Relaxed structures: InOCl on Mo0.5W0.5Te2

In the stack, the two sheets are strained by up to about 3% to share a cell.

The stack (Cl26In26Mo8O26Te32W8), relaxed in r2SCAN+rVV10:
126
Lattice="12.5146 0 0 -0.0087 14.4368 0 0 0 26.8103" pbc="T T F"
Te 4.173 -0.001 7.026
Te 10.428 0.001 7.026
Te 1.041 1.803 7.024
Te 7.299 1.805 7.029
Te 4.171 3.611 7.024
Te 10.424 3.609 7.027
Te 1.04 5.415 7.022
Te 7.296 5.413 7.031
Te 4.168 7.218 7.03
Te 10.424 7.219 7.023
Te 1.038 9.024 7.028
Te 7.294 9.022 7.026
Te 4.166 10.825 7.023
Te 10.422 10.83 7.029
Te 1.034 12.631 7.024
Te 7.293 12.633 7.029
W 6.26 0.004 8.8
W 3.132 1.809 8.793
Mo 9.382 1.801 8.803
W -0.001 3.615 8.791
Mo 6.252 3.605 8.804
Mo 3.123 5.409 8.798
W 9.384 5.42 8.798
W 6.255 7.221 8.803
Mo 12.507 7.218 8.794
W 3.125 9.024 8.799
Mo 9.377 9.022 8.796
W -0.005 10.831 8.799
Mo 6.249 10.823 8.798
Mo 3.119 12.624 8.793
W 9.38 12.64 8.8
Mo 12.502 14.43 8.796
Te 10.432 0.002 10.577
Te 1.044 1.805 10.552
Te 7.297 1.804 10.581
Te 4.164 3.606 10.573
Te 10.432 3.614 10.565
Te 1.034 5.416 10.56
Te 7.299 5.413 10.575
Te 4.167 7.215 10.574
Te 10.425 7.226 10.564
Te 1.036 9.023 10.57
Te 7.296 9.022 10.571
Te 4.167 10.822 10.568
Te 10.42 10.832 10.57
Te 1.041 12.63 10.568
Te 7.29 12.632 10.571
Te 4.158 14.431 10.56
Cl 5.605 4.058 14.149
Cl 6.56 7.388 14.146
Cl 2.716 8.503 14.149
Cl 11.377 9.602 14.15
Cl 7.523 10.722 14.146
Cl 8.483 14.051 14.147
Cl 4.647 0.732 14.156
Cl 0.787 1.836 14.165
Cl 9.448 2.941 14.153
Cl 1.761 5.165 14.16
Cl 10.414 6.268 14.156
Cl 3.671 11.842 14.154
Cl 12.329 12.941 14.153
In 0.309 0.169 15.977
In 8.972 1.278 15.971
In 5.122 2.393 15.974
In 1.27 3.503 15.98
In 9.933 4.61 15.976
In 6.083 5.723 15.971
In 2.233 6.834 15.974
In 10.895 7.943 15.974
In 7.045 9.054 15.969
In 3.193 10.166 15.973
In 11.855 11.275 15.973
In 8.004 12.385 15.971
In 4.153 13.499 15.976
O 10.897 0.725 16.622
O 7.047 1.835 16.623
O 3.196 2.945 16.623
O 11.859 4.058 16.624
O 8.008 5.168 16.623
O 4.158 6.278 16.622
O 0.307 7.388 16.621
O 8.969 8.499 16.62
O 5.119 9.609 16.621
O 1.267 10.72 16.621
O 9.93 11.83 16.622
O 6.079 12.942 16.621
O 2.226 14.052 16.622
O 4.641 0.725 17.389
O 0.789 1.835 17.392
O 9.454 2.946 17.388
O 5.603 4.057 17.387
O 1.751 5.169 17.391
O 10.414 6.28 17.389
O 6.564 7.389 17.386
O 2.712 8.499 17.387
O 11.376 9.609 17.388
O 7.524 10.72 17.386
O 3.672 11.829 17.389
O 12.336 12.941 17.388
O 8.484 14.051 17.386
In 6.568 0.171 18.037
In 2.715 1.279 18.038
In 11.379 2.392 18.037
In 7.528 3.502 18.037
In 3.676 4.611 18.035
In 12.34 5.724 18.038
In 8.488 6.833 18.037
In 4.638 7.943 18.036
In 0.787 9.053 18.037
In 9.449 10.165 18.037
In 5.598 11.276 18.036
In 1.748 12.385 18.037
In 10.41 13.497 18.037
Cl 10.898 0.725 19.857
Cl 7.047 1.835 19.856
Cl 3.197 2.946 19.854
Cl 11.858 4.057 19.856
Cl 8.009 5.167 19.855
Cl 4.155 6.278 19.854
Cl 0.306 7.389 19.855
Cl 8.968 8.5 19.855
Cl 5.119 9.609 19.854
Cl 1.265 10.72 19.854
Cl 9.931 11.831 19.855
Cl 6.079 12.94 19.854
Cl 2.226 14.052 19.855
